Li2TlAsO4 (I-42m)

This crystal was modelled from Na2TlPO4 (I-42m; itself a constructed crystal) by replacing Na by Li, then replacing P by As.

We optimised the atoms and lattice with plane-wave r2SCAN in our DFT code, keeping the symmetry. We then ran the hybrid HSE06 (our DFT code) and RPA@r2SCAN (VASP) on the result. For comparison we relaxed it with PBEsol (our DFT code).

Computing times, on virtual CPUs of a shared AMD EPYC server
Method | k-points | One run
r2SCAN (our DFT code) | 7×7×7 | 37 s on 1 CPU
PBEsol (our DFT code) | 7×7×7 | 25 s on 1 CPU
r2SCAN+D3(BJ) (GPAW) | 7×7×7 | not given
TASK (VASP) | 7×7×7 | not given
TPSSh (VASP) | 4×4×4 | not given
HSE06 (our DFT code) | 4×4×4 | 42 s on 1 CPU
RPA@r2SCAN (VASP) | n/a | not given
One run is the wall time to compute the 8-atom cell from scratch, at fixed geometry with those k-points, plus any analysis of its bands, orbitals and charges, which differs between methods. The RPA's time for a cell covers about twenty starts of its program, on the primitive cell and several k-meshes, which count as one run.

Spin-orbit coupling is left out of the properties listed below, though the crystal holds Tl. The RPA's numerical error is about 5 meV per atom in a crystal with a clear gap and 15 in one without, or at times three times that, so it doesn't resolve smaller differences.

{"space_group": "I-42m (No. 121)", "abc_angstrom": [5.358, 5.358, 7.43], "angles": [90, 90, 90], "sites": [["O", "8i", 0.1789, 0.1789, 0.3616], ["Li", "4d", 0, 0.5, 0.25], ["As", "2b", 0, 0, 0.5], ["Tl", "2a", 0, 0, 0]]}

As has 4 O at 1.70 Å.

Property | Method and value
Band gap (eV) | r2SCAN gives 3.25, HSE06 gives 3.91, PBEsol gives 2.63
Formation energy (eV/atom) | r2SCAN gives −1.680, PBEsol gives −1.581, RPA@r2SCAN gives −1.755
Volume per atom (Å³) | r2SCAN gives 13.33, PBEsol gives 13.22
Mean static permittivity | r2SCAN gives 12.0, PBEsol gives 12.6
Bulk modulus (GPa) | PBEsol gives 60
Harmonic-mean electron mass (m_e) | r2SCAN gives 0.775, PBEsol gives 0.787
Harmonic-mean hole mass (m_e) | r2SCAN gives 1.16, PBEsol gives 1.17

In r2SCAN the gap is indirect; the valence edge is mainly O p and Tl s. The cohesive energies that follow leave out zero-point motion and spin-orbit coupling. Auxiliary-field quantum Monte Carlo (AFQMC, in our DFT code with VASP) gives a cohesive energy of 4.18 ± 0.07 eV/atom at the r2SCAN geometry, while PBEsol gives 4.40, r2SCAN gives 4.10, Hartree-Fock gives 2.25 and the RPA on Hartree-Fock's orbitals gives 3.75.

At 0 K, r2SCAN finds no imaginary vibration at the zone centre.